Relaxed surfaces of KCuHfS3 (Cmcm)

Miller indices refer to the conventional cell with roughly a = 3.8 Å, b = 14.2 Å, c = 9.8 Å. A slab's termination, or an adsorbate's site, needn't be the most stable one. Unless it was free, the lattice is the bulk crystal's, which may come from another functional.

A (130) slab (8 Cu, 8 Hf, 8 K and 24 S atoms), relaxed in r2SCAN:
48
Lattice="8.9992 0 0 0 9.7472 0 0 0 26.6143" pbc="T T F"
K 0.503 7.31 8.239
Cu 5.936 7.31 8.306
S 6.834 5.325 8.52
S 3.709 7.31 8.455
S 6.834 9.296 8.52
K 8.287 2.437 9.127
S 4.979 2.437 9.161
Hf 4.546 4.94 9.224
Hf 4.546 9.681 9.224
S 1.979 0.456 9.321
S 1.979 4.417 9.321
Cu 2.818 2.437 10.077
Cu 3.658 7.31 10.773
K 7.281 7.31 11.231
S 1.417 7.31 11.335
S 4.587 5.388 11.599
S 4.587 9.233 11.599
Hf 1.982 0.043 11.809
Hf 1.982 4.831 11.809
S 8.562 0.503 12.248
S 8.562 4.371 12.248
K 5.952 2.437 12.311
S 2.763 2.437 12.381
Cu 0.528 2.437 12.943
Cu 1.285 7.31 13.671
S 8.049 7.31 14.233
K 4.86 7.31 14.303
S 2.25 5.376 14.366
S 2.25 9.244 14.366
Hf 8.83 4.916 14.805
Hf 8.83 9.705 14.805
S 6.225 0.514 15.015
S 6.225 4.359 15.015
S 0.396 2.437 15.279
K 3.531 2.437 15.384
Cu 7.153 2.437 15.842
Cu 7.994 7.31 16.537
S 8.833 5.33 17.293
S 8.833 9.291 17.293
Hf 6.266 0.066 17.39
Hf 6.266 4.807 17.39
K 2.525 7.31 17.487
S 5.833 7.31 17.453
S 3.978 0.451 18.094
S 3.978 4.422 18.094
S 7.103 2.437 18.159
Cu 4.876 2.437 18.308
K 1.31 2.437 18.375

A (010) slab (4 Cu, 4 Hf, 4 K and 12 S atoms), relaxed in r2SCAN:
24
Lattice="3.7245 0 0 0 9.7472 0 0 0 29.8312" pbc="T T F"
K 0 7.31 8.218
S 1.862 5.38 9.688
S 1.862 9.241 9.688
S 0 2.437 10.497
Cu 1.862 7.31 10.932
Hf 0 0.051 11.4
Hf 0 4.823 11.4
Cu 1.862 2.437 11.878
S 0 7.31 12.276
S 1.862 0.506 13.091
S 1.862 4.368 13.091
K 1.862 7.31 14.822
K 0 2.437 15.009
S 0 5.379 16.74
S 0 9.242 16.74
S 1.862 2.437 17.555
Cu 0 7.31 17.953
Hf 1.862 4.925 18.432
Hf 1.862 9.696 18.432
Cu 0 2.437 18.899
S 1.862 7.31 19.334
S 0 0.506 20.143
S 0 4.368 20.143
K 1.862 2.437 21.613

A (011) slab (6 Cu, 6 Hf, 6 K and 18 S atoms), relaxed in r2SCAN:
36
Lattice="3.7245 0 0 0 17.1494 0 0 0 28.1621" pbc="T T F"
Cu 0 3.969 8.007
S 1.862 5.087 8.375
S 0 1.844 8.695
S 1.862 10.003 9.499
Hf 1.862 3.057 9.922
K 0 7.015 9.951
S 1.862 13.291 10.144
Hf 0 11.596 10.259
K 0 16.031 10.255
S 0 4.138 11.42
S 1.862 0.935 11.602
Cu 1.862 9.838 11.776
Cu 0 2.054 12.356
S 0 11.021 12.621
S 1.862 7.772 12.674
S 0 15.716 13.518
K 1.862 4.487 13.954
Hf 1.862 0.265 14.081
Hf 0 8.839 14.081
K 1.862 13.192 14.208
S 0 1.963 14.644
S 0 6.658 15.541
S 1.862 9.907 15.488
Cu 0 15.625 15.806
Cu 1.862 7.84 16.386
S 1.862 16.744 16.56
S 0 13.541 16.743
K 0 1.647 17.908
Hf 0 6.083 17.903
S 1.862 4.388 18.018
K 0 10.663 18.211
Hf 1.862 14.622 18.24
S 1.862 7.676 18.663
S 0 15.835 19.467
S 1.862 12.592 19.787
Cu 0 13.71 20.156

A (001) slab (8 Cu, 8 Hf, 8 K and 24 S atoms), relaxed in r2SCAN:
48
Lattice="3.7245 0 0 0 14.1101 0 0 0 35.0544" pbc="T T F"
S 1.862 7.973 7.668
Cu 0 6.829 7.955
K 0 10.402 8.145
S 1.862 12.713 9.218
S 0 5.417 9.685
Hf 1.862 7.081 10.039
Hf 0 14.037 10.31
S 1.862 1.657 10.574
S 0 8.774 10.789
Cu 1.862 0.469 12.537
K 0 3.629 12.486
S 0 13.153 12.548
S 1.862 6.165 12.664
Cu 0 7.542 12.698
K 1.862 10.553 12.679
S 1.862 1.655 14.465
S 0 8.718 14.652
Hf 1.862 6.987 14.995
Hf 0 0.017 15.154
S 1.862 12.399 15.516
S 0 5.333 15.654
S 0 0.862 17.472
K 1.862 3.434 17.527
K 0 10.489 17.527
Cu 1.862 13.581 17.462
Cu 0 6.526 17.593
S 1.862 7.917 17.583
S 1.862 12.388 19.401
S 0 5.344 19.538
Hf 1.862 7.072 19.9
Hf 0 14.042 20.059
S 1.862 1.663 20.403
S 0 8.71 20.589
Cu 1.862 0.487 22.356
K 0 3.498 22.375
S 0 13.22 22.391
S 1.862 6.098 22.506
Cu 0 7.524 22.517
K 1.862 10.684 22.569
S 1.862 1.719 24.266
S 0 8.712 24.48
Hf 1.862 6.982 24.744
Hf 0 0.026 25.015
S 1.862 12.472 25.37
S 0 5.658 25.836
K 1.862 3.347 26.909
Cu 1.862 13.884 27.099
S 0 0.918 27.387

A (010) slab (8 Cu, 8 Hf, 8 K and 24 S atoms), relaxed in r2SCAN:
48
Lattice="7.4491 0 0 0 9.7472 0 0 0 29.8312" pbc="T T F"
K 0.04 7.31 8.159
K 5.552 2.437 8.328
S 1.863 5.361 9.696
S 5.594 5.354 9.666
S 1.863 9.26 9.696
S 5.594 9.266 9.666
S 0.041 2.437 10.548
S 3.677 2.437 10.565
Cu 5.547 7.31 10.848
Cu 1.905 7.31 10.87
Hf 0.013 0.013 11.406
Hf 0.013 4.86 11.406
Hf 3.714 4.875 11.384
Hf 3.714 9.746 11.384
Cu 5.592 2.437 11.9
Cu 1.85 2.437 11.969
S 7.438 7.31 12.229
S 3.737 7.31 12.259
S 1.868 0.48 13.114
S 5.585 0.494 13.088
S 1.868 4.394 13.114
S 5.585 4.379 13.088
K 1.851 7.31 14.821
K 5.598 7.31 14.821
K 3.736 2.437 15.011
K 7.438 2.437 15.01
S 0.002 5.368 16.743
S 3.719 5.353 16.717
S 0.002 9.253 16.743
S 3.719 9.267 16.717
S 1.85 2.437 17.572
S 5.598 2.437 17.602
Cu 3.736 7.31 17.862
Cu 7.444 7.31 17.931
Hf 1.873 0.001 18.447
Hf 1.873 4.873 18.447
Hf 5.574 4.887 18.425
Hf 5.574 9.734 18.425
Cu 0.04 2.437 18.983
Cu 3.682 2.437 18.961
S 1.91 7.31 19.266
S 5.546 7.31 19.283
S 3.724 0.487 20.135
S 3.724 4.387 20.135
S 7.442 0.481 20.166
S 7.442 4.393 20.166
K 0.035 7.31 21.503
K 5.547 2.437 21.672
